Relaxed surfaces of Te3Bi4Ni (R3m)

Miller indices refer to the conventional cell with roughly a = 4.5 Å, c = 41.9 Å. A slab's termination, or an adsorbate's site, needn't be the most stable one. Unless it was free, the lattice is the bulk crystal's, which may come from another functional.

A (0001) slab (4 Bi, 1 Ni and 3 Te atoms), relaxed in r2SCAN+rVV10 with the first 3 atoms held:
8
Lattice="4.4897 0 0 -2.2448 3.8882 0 0 0 25.9121" pbc="T T F"
Te 2.245 1.296 10.913
Bi 0 0 12.859
Te 0 2.592 14.721
Te 0 0 7.248
Bi 0 2.592 8.896
Ni 0 0 15.561
Bi 2.245 1.296 16.967
Bi 0 0 18.611

A (10-17) slab (16 Bi, 4 Ni and 12 Te atoms), relaxed in r2SCAN+rVV10 with the first 9 atoms held:
32
Lattice="4.4897 0 0 -2.2448 16.5934 0 0 0 27.6435" pbc="T T F"
Ni 0 6.695 12.378
Bi 0 9.348 13.741
Te 0 14.217 13.657
Te 2.245 2.125 13.814
Bi 0 4.463 13.835
Bi 2.245 16.355 13.809
Te 2.245 6.731 13.902
Bi 2.245 11.464 13.907
Ni 2.245 8.821 15.633
Bi 2.245 6.162 7.414
Bi 0 3.989 7.588
Ni 2.245 4.333 9.336
Te 2.245 16.492 10.396
Bi 2.245 7.062 10.477
Te 2.245 11.997 10.534
Bi 2.245 1.994 10.563
Bi 0 9.199 10.626
Bi 0 13.997 10.716
Te 0 4.431 10.796
Bi 2.245 11.203 16.845
Te 2.245 15.845 16.775
Bi 2.245 1.373 16.993
Te 0 3.697 17.196
Bi 2.245 6.245 17.164
Te 0 8.387 17.171
Bi 0 11.912 18.689
Ni 0 9.439 19.472
Te 2.245 1.223 20.039
Bi 0 3.256 20.164
Te 2.245 5.741 20.176
Te 2.245 9.858 20.608
Bi 0 7.656 21.249

A (10-14) slab (12 Bi, 3 Ni and 9 Te atoms), relaxed in r2SCAN+rVV10 with the first 8 atoms held:
24
Lattice="4.4897 0 0 0 14.8293 0 0 0 24.9712" pbc="T T F"
Bi 2.245 7.062 10.873
Bi 0 9.09 11.499
Te 2.245 11.831 11.86
Bi 0 13.883 12.478
Ni 0 6.132 12.603
Te 2.245 1.358 13.001
Bi 0 3.635 13.535
Te 2.245 5.832 14.098
Bi 0 4.953 7.357
Bi 2.245 7.086 7.705
Te 0 10.444 8.323
Bi 2.245 12.319 8.944
Ni 2.245 4.782 9.154
Te 0 0.084 9.347
Bi 2.245 2.147 9.837
Te 0 4.465 10.527
Bi 0 8.435 14.377
Te 0 13.07 15.404
Bi 2.245 0.269 15.906
Bi 2.245 9.065 16.259
Te 0 2.597 16.489
Ni 2.245 6.448 16.569
Te 0 6.578 17.745
Bi 2.245 4.289 17.898

A (1 0 -1 10) slab (16 Bi, 4 Ni and 12 Te atoms), relaxed in r2SCAN+rVV10 with the first 14 atoms held:
32
Lattice="4.4897 0 0 0 19.0003 0 0 0 27.9581" pbc="T T F"
Te 2.245 0.434 11.582
Bi 0 17.105 11.982
Ni 2.245 7.343 12.227
Te 2.245 14.973 12.199
Bi 0 12.303 12.916
Bi 2.245 10.19 13.115
Te 0 7.639 13.723
Bi 2.245 5.393 14.045
Te 0 3.086 14.425
Bi 2.245 0.757 14.825
Te 0 17.625 15.042
Ni 0 9.995 15.07
Bi 2.245 14.956 15.759
Bi 0 12.842 15.959
Bi 0 6.072 7.361
Bi 2.245 3.974 7.89
Ni 0 4.602 9.57
Bi 2.245 9.483 10.082
Bi 0 7.398 10.284
Te 2.245 4.89 11.021
Bi 0 2.553 11.21
Te 2.245 10.287 16.507
Bi 0 8.135 17.019
Te 2.245 5.772 17.309
Bi 0 3.36 17.641
Ni 2.245 12.521 17.735
Te 2.245 1.289 17.868
Te 0 13.264 19.241
Bi 2.245 11.173 19.895
Te 0 8.808 19.983
Bi 2.245 6.263 20.294
Te 0 4.247 20.644
